Relaxed point defects in AsV3Ag4Hg4O16 (Cmc21)

Each is one defect in a periodic cell, named by the atoms that it adds and removes. Nearby atoms may have rearranged, and its site needn't be the most stable one. Unless it was free, the lattice is the bulk crystal's, which may come from another functional.

As in place of one O atom (Ag16As5Hg16O63V12, charge +3), loosely relaxed in r2SCAN:
112
Lattice="0 -10.8988 0 7.1633 -5.4494 10.1892 -7.1633 -5.4494 10.1892" pbc="T T T"
O -0.029 -5.167 1.393
O -0.091 -10.53 1.48
V -0.004 -6.865 1.837
As -0.081 -1.299 1.769
O 0.082 -12.675 3.401
Ag -0.101 -9.445 3.616
O 0.002 -7.116 3.567
Ag -0.02 -4.14 3.618
O -2.211 -10.478 3.908
O 2.064 -10.387 3.928
O 2.185 -4.936 3.994
O -2.18 -5.01 4.062
Hg -1.755 -12.221 5.059
Hg 1.8 -12.154 5.168
Hg -1.783 -6.802 5.154
Hg 1.734 -6.751 5.173
O -1.316 -14.018 6.149
O 1.509 -14.013 6.24
O -1.412 -8.656 6.166
O 1.425 -8.627 6.31
O -0.014 -11.001 6.538
Ag -3.597 -9.612 6.501
O 0.04 -5.532 6.549
Ag -3.398 -4.059 6.489
O -3.558 -11.94 6.64
O 3.715 -11.778 6.609
O 3.527 -6.375 6.713
Ag 3.637 -3.984 6.668
Ag 3.574 -9.404 6.764
O -3.723 -6.36 6.781
As -0.012 -9.338 6.896
V 0.072 -3.845 6.878
V -3.578 -12.275 8.346
V 3.585 -12.052 8.365
V -3.534 -6.836 8.41
V 3.55 -6.588 8.444
O 0.015 -14.454 8.604
O -0.073 -9.036 8.583
O -3.298 -8.487 8.59
O -3.475 -13.963 8.728
Ag 0.003 -12.121 8.696
Ag -0.026 -6.665 8.722
O 3.508 -13.708 8.804
O 2.168 -11.226 8.925
O 3.678 -8.249 8.892
O -5.104 -11.688 8.957
O 4.936 -5.717 9.025
O -2.25 -11.478 9.075
O 4.978 -11.366 9.08
O -2.241 -5.992 9.135
O 2.107 -5.931 9.12
O -5.116 -6.572 9.434
Hg -1.727 -14.986 10.145
Hg -5.322 -14.884 10.097
Hg -5.394 -9.923 10.064
Hg 1.749 -14.958 10.204
Hg 5.316 -14.85 10.192
Hg -1.771 -9.662 10.224
Hg 1.811 -9.536 10.198
Hg 5.393 -9.49 10.236
As -5.159 -7.555 10.91
O 1.412 -13.084 11.285
O -1.399 -7.781 11.336
O 5.688 -7.492 11.315
O -1.432 -13.221 11.404
O 5.767 -13.105 11.354
O -5.732 -12.998 11.448
O 1.436 -7.812 11.443
O -0.032 -16.285 11.597
O -3.806 -15.374 11.618
O -0.07 -10.786 11.642
O 3.497 -15.449 11.758
Ag -3.561 -12.334 11.769
Ag 3.591 -12.338 11.823
O 3.68 -9.989 11.77
Ag 3.525 -6.9 11.802
O -3.485 -10.025 11.886
As -0.014 -12.453 11.982
V -0.007 -7.046 12.029
Ag -3.23 -6.63 12.209
V -3.733 -15.071 13.412
V 3.508 -15.19 13.488
V 3.594 -9.727 13.5
V -3.521 -9.712 13.588
O 0.008 -12.774 13.666
O -0.121 -18.194 13.778
O -2.312 -15.954 13.82
Ag -0.096 -15.159 13.767
Ag 0.005 -9.659 13.804
O -3.644 -13.453 13.924
O 3.524 -13.521 13.919
O 3.576 -8.051 13.884
O -3.512 -7.993 13.939
O 2.096 -15.95 14.136
O 2.155 -10.467 14.087
O -2.129 -10.429 14.338
Hg 1.795 -12.317 15.221
Hg 1.776 -17.786 15.284
Hg -1.815 -12.304 15.311
Hg -1.734 -17.718 15.375
O -1.432 -14.18 16.285
O 1.421 -14.127 16.434
O 1.536 -19.616 16.472
O -1.299 -19.55 16.743
O 0.01 -16.547 16.651
O 0.118 -11.095 16.73
V -0.011 -14.869 17.021
As 0.145 -9.443 17.134
Ag -0.341 -12.306 18.656
Ag -0.172 -17.711 18.836
O -0.077 -14.569 18.76
O 0.234 -20.157 18.862

As in place of one O atom (Ag16As5Hg16O63V12, charge +5), loosely relaxed in r2SCAN:
112
Lattice="0 -10.8988 0 7.1633 -5.4494 10.1892 -7.1633 -5.4494 10.1892" pbc="T T T"
As -0.335 -1.112 0.979
O -0.451 -10.37 1.371
O 0.06 -5.075 1.459
V 0.008 -6.813 1.788
O 1.001 -1.567 2.13
Ag -0.449 -3.762 3.346
Ag -0.095 -9.522 3.48
O 0.012 -7.231 3.472
O -2.107 -10.572 3.948
O 2.081 -5.205 3.889
O 2.02 -10.399 4.048
O -2.238 -5.084 4.048
Hg -1.726 -12.265 5.048
Hg -1.749 -6.834 5.142
Hg 1.725 -12.119 5.199
Hg 1.703 -6.86 5.212
O 1.549 -14.072 5.94
O -1.306 -14.062 5.991
O -1.393 -8.62 6.246
O 1.467 -8.621 6.412
Ag -3.514 -4.027 6.415
O 0.089 -5.52 6.535
O -3.583 -11.892 6.574
O -0.016 -10.976 6.586
O 3.61 -11.843 6.686
Ag -3.532 -9.538 6.707
Ag 3.52 -4.094 6.747
V 0.136 -3.837 6.728
Ag 3.656 -9.454 6.758
O 3.664 -6.42 6.785
O -3.666 -6.321 6.804
As 0.004 -9.321 6.953
V -3.605 -12.196 8.288
O 0.177 -14.357 8.421
V 3.583 -12.074 8.42
V 3.641 -6.687 8.511
V -3.579 -6.646 8.479
O -3.561 -13.91 8.649
O -0.049 -9.005 8.639
Ag 0.016 -12.065 8.741
Ag 0.061 -6.622 8.722
O 3.546 -13.769 8.844
O -3.546 -8.322 8.797
O -5.06 -11.537 8.88
O 3.682 -8.348 8.937
O -2.228 -11.422 8.983
O 4.997 -11.32 9.011
O 2.174 -11.311 9.059
O -2.118 -5.915 9.116
O 2.213 -5.926 9.154
O 5.056 -5.942 9.201
O -4.992 -5.988 9.368
Hg -1.683 -14.771 9.806
Hg -5.319 -14.814 10.062
Hg 5.162 -14.712 10.108
Hg -5.367 -9.691 10.105
Hg -1.779 -9.69 10.18
Hg 1.811 -9.533 10.209
Hg 1.709 -15.065 10.276
Hg 5.381 -9.526 10.302
O -5.798 -13.064 11.242
O -1.447 -13.238 11.302
O 5.726 -12.874 11.321
O 1.372 -13.278 11.428
O 1.424 -7.773 11.409
O -1.472 -7.946 11.457
Ag -2.597 -17.008 11.623
O -0.021 -10.857 11.627
O -3.748 -10.326 11.637
O -0.222 -16.388 11.726
As -4.588 -7.583 11.745
O 3.547 -15.548 11.807
Ag -3.603 -12.631 11.789
Ag 3.512 -12.399 11.81
O 3.62 -10.027 11.792
O 5.642 -7.631 11.761
O -3.645 -15.231 11.93
As -0.056 -12.513 11.997
V -0.022 -7.154 12.099
Ag 3.461 -6.93 12.134
V -3.744 -9.968 13.345
O -4.065 -8.138 13.319
V 3.587 -15.244 13.53
V 3.493 -9.861 13.523
V -3.645 -15.129 13.703
O -0.159 -12.806 13.688
Ag -0.032 -9.743 13.811
O -0.034 -7.391 13.82
Ag -0.028 -15.175 13.857
O 3.649 -13.574 13.882
O 3.402 -8.207 13.991
O 2.08 -10.707 14.057
O -2.293 -10.426 14.06
O 2.155 -15.912 14.204
O -3.586 -13.494 14.181
O -2.259 -15.96 14.289
Hg 1.808 -12.43 15.267
Hg 1.732 -17.748 15.385
Hg -1.799 -12.242 15.361
Hg -1.668 -17.687 15.535
O -1.452 -8.822 16.358
O 1.375 -8.834 16.351
O 1.469 -14.092 16.538
O -1.34 -14.082 16.605
O 0.04 -16.484 16.798
O -0.053 -11.183 16.846
As -0.031 -9.471 17.055
V 0.058 -14.814 17.225
O -0.044 -20.058 18.741
Ag -0.094 -17.676 18.927
Ag 0.021 -11.98 18.929
O 0.084 -14.457 19.002

As in place of one O atom (Ag16As5Hg16O63V12, charge -1), loosely relaxed in r2SCAN:
112
Lattice="0 -10.8988 0 7.1633 -5.4494 10.1892 -7.1633 -5.4494 10.1892" pbc="T T T"
O -0.074 -5.443 1.454
O -0.496 -10.728 1.698
V -0.057 -7.105 1.835
As -0.261 -1.514 1.866
O -0.088 -12.769 3.556
O -0.039 -7.334 3.607
Ag 0.061 -4.228 3.593
O 2.116 -10.496 3.821
Ag -0.108 -9.699 3.76
O -2.182 -4.811 3.81
O 2.204 -5.012 3.973
O -2.345 -10.443 4.055
Hg -1.685 -6.836 4.957
Hg -1.851 -12.292 5.104
Hg 1.825 -12.214 5.081
Hg 1.786 -6.873 5.15
O -1.328 -14.11 6.221
O 1.517 -14.029 6.199
O 1.446 -8.794 6.257
O -1.371 -8.748 6.307
O -3.226 -6.326 6.379
O 0.019 -11.152 6.549
O 0.17 -5.573 6.457
Ag -3.53 -3.923 6.484
O 3.725 -11.91 6.667
O -3.635 -11.806 6.683
Ag 3.616 -9.561 6.692
Ag -3.598 -9.451 6.724
O 3.52 -6.445 6.704
Ag 3.598 -4.092 6.697
As 0.024 -9.486 6.907
V 0.116 -3.902 6.859
V -3.237 -6.455 8.138
V 3.621 -12.172 8.404
V -3.574 -12.084 8.413
V 3.585 -6.727 8.429
O 0.146 -14.509 8.585
O 0.056 -9.178 8.608
Ag 0.195 -6.802 8.618
O -4.59 -5.499 8.554
Ag -0.102 -12.197 8.736
O -3.428 -8.07 8.656
O -3.375 -13.735 8.784
O 3.543 -8.407 8.828
O 3.635 -13.841 8.864
O 2.154 -11.459 8.907
O -1.826 -5.776 8.868
O -2.215 -11.214 9.035
O 5.056 -6.037 8.998
O -5.061 -11.551 9.123
O 2.241 -5.93 9.147
O 4.944 -11.369 9.173
Hg -5.236 -14.946 10.048
Hg -1.916 -9.382 10.147
Hg 5.334 -15.121 10.215
Hg -1.67 -14.954 10.199
Hg 1.794 -14.917 10.212
Hg 1.756 -9.648 10.177
Hg 5.341 -9.454 10.229
Hg -5.486 -9.742 10.269
As -5.608 -7.307 10.597
O -1.421 -13.08 11.334
O 1.413 -13.008 11.297
O 1.314 -7.719 11.301
O -1.482 -7.61 11.314
O -5.797 -13.299 11.398
O 5.689 -13.26 11.382
O 0.021 -16.15 11.594
O -0.045 -10.677 11.614
O 5.436 -7.784 11.622
O -3.556 -15.234 11.707
O 3.421 -9.915 11.735
O 3.477 -15.372 11.795
Ag -3.661 -12.34 11.788
Ag 3.629 -12.266 11.754
Ag 3.356 -6.793 11.79
O -3.423 -10.045 11.894
Ag -3.562 -6.837 11.932
As -0.008 -12.343 11.962
V -0.039 -6.932 11.979
V -3.63 -15.114 13.451
V 3.474 -15.095 13.53
V 3.504 -9.627 13.471
O 0.012 -12.66 13.644
V -3.505 -9.733 13.59
O -0.037 -18.142 13.714
Ag -0.122 -15.032 13.766
Ag 0.046 -9.579 13.79
O 3.565 -13.416 13.906
O -2.237 -15.923 14.033
O -3.66 -13.476 13.991
O -3.495 -8.043 13.972
O 3.386 -7.967 13.972
O 2.025 -15.76 14.166
O 2.17 -10.484 14.181
O -2.086 -10.43 14.306
Hg -1.753 -17.772 15.288
Hg 1.747 -17.694 15.294
Hg -1.8 -12.272 15.303
Hg 1.834 -12.281 15.317
O -1.458 -14.139 16.253
O 1.423 -19.58 16.51
O 0.014 -16.539 16.5
O 1.402 -14.008 16.531
O -1.393 -19.591 16.577
O 0.025 -11.085 16.802
V -0.052 -14.869 16.961
As 0.031 -9.418 17.155
O -0.244 -14.776 18.649
Ag 0.121 -12.25 18.817
O 0.029 -20.003 18.853
Ag -0.121 -17.597 18.895

As in place of one O atom (Ag16As5Hg16O63V12, charge +2, atomic moments summing to 0.9 μB), loosely relaxed in r2SCAN:
112
Lattice="0 -10.8988 0 7.1633 -5.4494 10.1892 -7.1633 -5.4494 10.1892" pbc="T T T"
O -0.061 -5.18 1.389
O -0.085 -10.545 1.468
As -0.064 -1.318 1.748
V -0.02 -6.87 1.834
O 0.084 -12.678 3.39
Ag -0.097 -9.451 3.607
O -0.008 -7.122 3.566
Ag -0.01 -4.137 3.597
O -2.201 -10.469 3.919
O 2.062 -10.397 3.919
O 2.185 -4.931 4.008
O -2.182 -5 4.06
Hg -1.757 -12.23 5.045
Hg 1.808 -12.165 5.152
Hg -1.782 -6.798 5.154
Hg 1.739 -6.76 5.165
O -1.324 -14.019 6.146
O 1.5 -14.009 6.247
O -1.42 -8.653 6.175
O 1.416 -8.627 6.309
O -0.019 -11.004 6.524
Ag -3.602 -9.616 6.496
O 0.038 -5.533 6.536
Ag -3.404 -4.063 6.495
O -3.564 -11.945 6.642
O 3.704 -11.804 6.622
O 3.525 -6.382 6.72
Ag 3.635 -4.005 6.673
Ag 3.566 -9.431 6.764
O -3.715 -6.36 6.781
As -0.019 -9.343 6.891
V 0.064 -3.849 6.873
V -3.591 -12.267 8.35
V 3.573 -12.063 8.372
V -3.537 -6.836 8.413
V 3.548 -6.59 8.449
O -0.004 -14.463 8.599
O -0.076 -9.055 8.58
O -3.289 -8.487 8.586
O -3.49 -13.953 8.735
Ag -0.004 -12.129 8.683
Ag -0.036 -6.683 8.721
O 3.497 -13.716 8.816
O 2.154 -11.234 8.925
O 3.671 -8.252 8.894
O -5.11 -11.665 8.959
O 4.935 -5.719 9.031
O -2.251 -11.478 9.069
O 4.964 -11.371 9.087
O -2.248 -5.988 9.147
O 2.104 -5.925 9.116
O -5.112 -6.571 9.415
Hg -5.327 -14.897 10.115
Hg -5.397 -9.894 10.063
Hg -1.74 -14.979 10.154
Hg 1.747 -14.957 10.198
Hg 5.32 -14.861 10.193
Hg -1.779 -9.671 10.224
Hg 1.817 -9.538 10.191
Hg 5.388 -9.491 10.238
As -5.12 -7.545 10.919
O 1.409 -13.081 11.276
O -1.354 -7.795 11.314
O 5.696 -7.504 11.307
O -1.436 -13.205 11.402
O 5.754 -13.122 11.358
O -5.744 -12.986 11.438
O 1.462 -7.815 11.438
O -0.016 -16.284 11.566
O -3.793 -15.319 11.625
O -0.061 -10.779 11.635
O 3.501 -15.409 11.776
Ag -3.575 -12.303 11.775
Ag 3.588 -12.322 11.825
O 3.667 -9.974 11.784
Ag 3.533 -6.857 11.805
O -3.457 -9.989 11.917
As -0.012 -12.446 11.977
V 0.023 -7.042 12.011
Ag -3.147 -6.645 12.175
V -3.729 -15.074 13.417
V 3.517 -15.175 13.503
V 3.585 -9.717 13.514
V -3.51 -9.705 13.621
O 0.017 -12.77 13.659
O -0.104 -18.173 13.759
O -2.309 -15.939 13.846
Ag -0.081 -15.153 13.752
Ag 0.01 -9.637 13.797
O -3.661 -13.454 13.936
O 3.532 -13.509 13.95
O 3.564 -8.045 13.912
O -3.487 -8.001 13.994
O 2.108 -15.943 14.144
O 2.151 -10.469 14.098
O -2.117 -10.438 14.359
Hg 1.789 -12.316 15.233
Hg 1.773 -17.787 15.283
Hg -1.819 -12.317 15.302
Hg -1.738 -17.722 15.367
O -1.438 -14.181 16.266
O 1.416 -14.134 16.428
O 1.534 -19.616 16.478
O -0.001 -16.56 16.627
O 0.121 -11.098 16.735
O -1.296 -19.548 16.751
V -0.023 -14.879 17
As 0.145 -9.448 17.14
O -0.102 -14.598 18.728
Ag -0.359 -12.338 18.656
Ag -0.178 -17.711 18.84
O 0.237 -20.163 18.868

As in place of one O atom (Ag16As5Hg16O63V12, charge +4, atomic moments summing to 0.9 μB), loosely relaxed in r2SCAN:
112
Lattice="0 -10.8988 0 7.1633 -5.4494 10.1892 -7.1633 -5.4494 10.1892" pbc="T T T"
As -0.316 -1.16 0.91
O -0.504 -10.424 1.358
O 0.077 -5.094 1.466
V 0.011 -6.824 1.804
O 1.001 -1.552 2.168
Ag -0.53 -3.706 3.298
Ag -0.065 -9.553 3.461
O 0.016 -7.233 3.493
O 2.1 -5.202 3.898
O -2.121 -10.539 3.971
O -2.256 -5.076 4.048
O 2.053 -10.396 4.071
Hg -1.741 -12.264 5.017
Hg -1.755 -6.843 5.129
Hg 1.738 -12.116 5.218
Hg 1.707 -6.865 5.212
O -1.308 -14.059 5.963
O 1.554 -14.066 5.963
O -1.399 -8.617 6.27
O 1.462 -8.629 6.419
Ag -3.503 -4.053 6.427
O 0.08 -5.523 6.512
O -3.568 -11.903 6.578
O -0.018 -10.992 6.568
O 3.624 -11.829 6.701
Ag -3.532 -9.554 6.729
V 0.123 -3.839 6.711
Ag 3.664 -9.443 6.769
O 3.636 -6.416 6.774
O -3.656 -6.341 6.823
Ag 3.524 -4.09 6.763
As 0 -9.338 6.947
V -3.598 -12.212 8.292
O 0.143 -14.363 8.406
V 3.606 -12.063 8.434
V -3.549 -6.658 8.503
V 3.603 -6.675 8.507
O -0.047 -9.055 8.64
O -3.555 -13.923 8.663
Ag 0.023 -12.069 8.748
Ag 0.062 -6.667 8.698
O -3.537 -8.337 8.83
O 3.591 -13.758 8.853
O -5.049 -11.552 8.888
O 3.632 -8.343 8.943
O -2.219 -11.44 8.989
O 5.007 -11.288 9.039
O 2.18 -11.336 9.069
O -2.081 -5.929 9.126
O 2.171 -5.9 9.139
O 5.004 -5.954 9.188
O -4.923 -5.982 9.406
Hg -1.683 -14.772 9.814
Hg -5.349 -14.843 10.073
Hg 5.174 -14.733 10.131
Hg -5.373 -9.701 10.12
Hg -1.787 -9.696 10.182
Hg 1.807 -9.538 10.209
Hg 1.7 -15.054 10.271
Hg 5.361 -9.487 10.306
O -5.804 -13.093 11.246
O -1.449 -13.229 11.307
O 5.725 -12.869 11.345
O 1.367 -13.27 11.419
O -1.475 -7.939 11.439
O 1.413 -7.764 11.398
Ag -2.609 -17.005 11.618
O -0.021 -10.853 11.615
O -3.754 -10.32 11.635
O -0.229 -16.374 11.734
O 3.533 -15.482 11.826
Ag -3.611 -12.636 11.787
Ag 3.509 -12.386 11.802
O 3.586 -10.019 11.8
O 5.664 -7.673 11.772
As -4.61 -7.571 11.775
O -3.628 -15.219 11.947
As -0.056 -12.507 11.998
Ag 3.463 -6.894 12.031
V -0.028 -7.145 12.089
V -3.735 -9.956 13.349
O -4.045 -8.134 13.341
V 3.578 -15.217 13.547
V 3.475 -9.84 13.531
V -3.623 -15.117 13.716
O -0.151 -12.793 13.687
Ag -0.014 -15.157 13.846
Ag -0.039 -9.74 13.814
O -0.04 -7.402 13.804
O 3.634 -13.55 13.932
O -2.275 -10.427 14.041
O 3.398 -8.187 13.987
O 2.065 -10.677 14.083
O 2.146 -15.905 14.211
O -3.57 -13.481 14.19
O -2.235 -15.939 14.306
Hg 1.814 -12.416 15.279
Hg 1.754 -17.759 15.353
Hg -1.807 -12.231 15.372
Hg -1.662 -17.679 15.522
O -1.459 -8.796 16.354
O 1.385 -8.794 16.382
O 1.48 -14.092 16.543
O -1.327 -14.077 16.621
O 0.052 -16.5 16.759
O -0.054 -11.148 16.756
As -0.034 -9.451 17.04
V 0.072 -14.837 17.21
O -0.056 -20.065 18.729
Ag 0.047 -12.077 18.806
Ag -0.09 -17.674 18.936
O 0.105 -14.533 18.982

As in place of one Ag atom (Ag15As5Hg16O64V12, charge +2), loosely relaxed in r2SCAN:
112
Lattice="0 -10.8988 0 7.1633 -5.4494 10.1892 -7.1633 -5.4494 10.1892" pbc="T T T"
O -0.05 -10.789 1.422
O 0.069 -5.415 1.367
V 0.064 -7.076 1.786
As -0.096 -1.552 1.778
O -0.054 -12.745 3.463
O 0.159 -7.289 3.53
Ag -0.041 -4.216 3.507
Ag 0.012 -9.634 3.559
O 2.199 -4.872 3.816
O -2.167 -10.429 3.917
O -2.164 -5.022 3.957
O 2.183 -10.476 4.105
Hg -1.822 -12.231 5.065
Hg -1.762 -6.846 5.059
Hg 1.727 -6.704 5.132
Hg 1.753 -12.234 5.181
O 1.467 -14.078 6.134
O -1.396 -14.037 6.208
O -1.43 -8.632 6.242
O 1.423 -8.618 6.291
O -0.022 -11.001 6.524
O 0.006 -5.557 6.453
O -3.617 -11.867 6.644
Ag -3.615 -9.516 6.64
O 3.487 -6.382 6.59
Ag -3.554 -3.994 6.589
Ag 3.616 -9.467 6.698
O -3.512 -6.311 6.704
O 3.62 -11.826 6.78
Ag 3.542 -4.019 6.817
V 0.025 -3.878 6.827
As -0.005 -9.338 6.87
V -3.593 -12.147 8.373
V -3.536 -6.633 8.399
V 3.53 -6.641 8.356
O 0.071 -14.507 8.548
V 3.601 -12.078 8.5
Ag 0.033 -12.172 8.649
O -0.025 -9.036 8.575
O -3.523 -8.319 8.729
Ag 0.014 -6.645 8.666
O -3.578 -13.824 8.801
O 3.547 -8.296 8.815
O 3.588 -13.755 8.9
O 4.956 -5.88 8.94
O -2.155 -11.435 8.967
O 2.15 -5.869 9.036
O -4.978 -11.38 9.072
O 2.159 -11.345 9.105
O -4.976 -5.931 9.088
O 5.02 -11.341 9.174
O -2.139 -5.906 9.157
Hg -1.76 -9.54 10.046
Hg -5.373 -15.047 10.116
Hg -1.752 -14.933 10.108
Hg -5.461 -9.538 10.126
Hg 5.335 -15.041 10.226
Hg 1.768 -14.936 10.207
Hg 1.81 -9.511 10.184
Hg 5.37 -9.497 10.226
O -5.718 -13.323 11.259
O -1.445 -13.165 11.255
O -5.868 -7.753 11.322
O 1.317 -7.68 11.258
O 5.618 -7.671 11.342
O 5.768 -13.248 11.432
O 1.397 -13.121 11.395
O -1.579 -7.614 11.445
O -0.094 -10.75 11.526
O -3.536 -10.017 11.62
As -3.392 -7.165 11.636
O 0.007 -16.151 11.721
Ag -3.635 -12.345 11.65
O 3.518 -15.41 11.768
Ag 3.632 -12.31 11.763
O 3.543 -9.954 11.8
Ag 3.452 -6.851 11.849
As -0.056 -12.409 11.929
O -3.311 -16.31 11.986
V -0.005 -6.914 12.032
V -3.561 -9.677 13.312
O -3.501 -7.837 13.331
V 3.564 -15.13 13.501
O -3.503 -13.756 13.478
V 3.566 -9.72 13.526
V -3.485 -15.416 13.593
O -0.122 -12.642 13.624
O 0.038 -18.163 13.715
Ag 0.034 -9.602 13.692
Ag 0.029 -14.987 13.868
O 3.601 -13.46 13.909
O 3.534 -8.054 13.946
O -2.185 -10.376 14.04
O 2.158 -15.861 14.19
O 2.136 -10.474 14.159
O -2.091 -15.898 14.474
Hg 1.767 -17.688 15.329
Hg 1.813 -12.256 15.264
Hg -1.782 -12.112 15.321
Hg -1.663 -17.708 15.514
O -1.451 -8.748 16.343
O -1.426 -13.956 16.419
O 1.435 -13.997 16.418
O 1.387 -19.535 16.46
O 0.017 -16.393 16.73
O -0.006 -11.039 16.722
V -0.009 -14.706 17.068
As -0.021 -9.377 17.068
O -0.089 -19.949 18.745
O -0.027 -14.447 18.789
Ag 0.002 -17.574 18.926
Ag -0.023 -12.125 18.91

As in place of one Hg atom (Ag16As5Hg15O64V12, charge +3), relaxed in r2SCAN:
112
Lattice="0 -10.8988 0 7.1633 -5.4494 10.1892 -7.1633 -5.4494 10.1892" pbc="T T T"
O 0.509 -5.036 0.98
O 0.114 -10.905 1.319
V 0.265 -6.767 1.575
As 0.027 -1.656 1.696
Ag 0.036 -9.467 3.334
O 0.072 -7.003 3.261
O 0.125 -1.941 3.37
Ag -0.116 -4.228 3.773
O -2.021 -10.539 3.902
O 2.177 -10.341 3.9
O 2.065 -4.975 3.943
O -2.217 -5.024 4.079
Hg -1.795 -12.272 5.076
Hg 1.766 -12.169 5.077
Hg -1.731 -6.811 5.118
Hg 1.775 -6.793 5.077
O -1.335 -8.647 6.129
O 1.495 -8.581 6.228
O -1.559 -14.002 6.258
O 1.292 -14.001 6.273
Ag -3.482 -9.445 6.382
O 0.086 -10.981 6.512
O -0.104 -5.516 6.528
Ag 3.718 -9.418 6.628
O 3.707 -6.318 6.554
O 3.534 -11.801 6.672
Ag 3.429 -3.949 6.687
O -3.732 -11.726 6.755
As 0.075 -9.317 6.848
Ag -3.597 -4.186 6.839
O -3.598 -6.676 6.917
V -0.116 -3.848 6.916
V 3.563 -6.576 8.321
V 3.565 -12.02 8.401
V -3.659 -11.956 8.46
O -0.007 -8.987 8.522
Ag -0.007 -12.184 8.624
V -3.838 -6.853 8.602
O -0.155 -14.52 8.664
Ag -0.066 -6.641 8.701
O 3.641 -13.684 8.83
O -3.712 -13.616 8.827
O 3.519 -8.231 8.756
O 2.139 -5.751 8.9
O -2.157 -11.301 9.01
O 4.97 -11.172 8.982
O -5.176 -5.859 9
O 4.948 -5.894 9.043
O 2.119 -11.367 9.089
O -4.989 -11.041 9.246
O -4.156 -8.547 9.217
O -2.445 -6.222 9.356
Hg 5.35 -14.876 10.141
Hg 5.315 -9.445 10.132
Hg -1.752 -15.102 10.231
Hg -5.348 -14.989 10.19
Hg 1.761 -14.977 10.217
As -5.401 -9.522 10.18
Hg 1.819 -9.548 10.169
Hg -1.717 -9.677 10.261
O 6.038 -12.873 11.041
O -5.792 -7.931 11.135
O -5.546 -13.161 11.3
O -1.367 -13.141 11.278
O 1.471 -7.75 11.278
O 5.699 -7.743 11.336
O -4.121 -9.888 11.443
O -1.375 -7.964 11.406
O -0.067 -16.339 11.563
O 1.442 -13.346 11.623
O 3.74 -15.39 11.708
O 0.12 -10.852 11.675
O -3.451 -15.393 11.803
Ag 3.659 -12.365 11.823
Ag -3.433 -12.288 11.779
O 3.603 -10.055 11.83
Ag -3.425 -6.812 11.824
Ag 3.535 -6.848 11.808
As 0.006 -12.501 12.049
V 0.032 -7.104 11.979
V -3.844 -9.621 13.265
V 3.714 -15.193 13.461
V -3.504 -15.12 13.544
V 3.525 -9.773 13.541
O -2.385 -10.388 13.597
O 0.083 -18.218 13.709
Ag 0.102 -15.201 13.8
O -0.164 -12.775 13.758
Ag -0.115 -9.683 13.782
O -3.765 -7.996 13.79
O 3.757 -13.539 13.91
O 3.482 -8.096 13.906
O -3.482 -13.448 13.961
O 2.291 -15.923 14.084
O 2.099 -10.544 14.168
O -2.13 -15.888 14.3
Hg 1.81 -17.795 15.284
Hg -1.756 -17.729 15.318
Hg 1.791 -12.283 15.315
Hg -1.815 -12.187 15.253
O -1.45 -8.746 16.243
O 1.509 -14.079 16.43
O 1.408 -19.661 16.469
O -0.111 -11.089 16.682
O 0.192 -16.504 16.783
O -1.222 -14.132 16.866
As -0.064 -9.417 17.019
V 0.226 -14.867 17.276
O -0.128 -19.969 18.705
Ag -0.049 -17.636 18.807
Ag -0.153 -12.217 18.845
O 0.462 -14.572 19.114
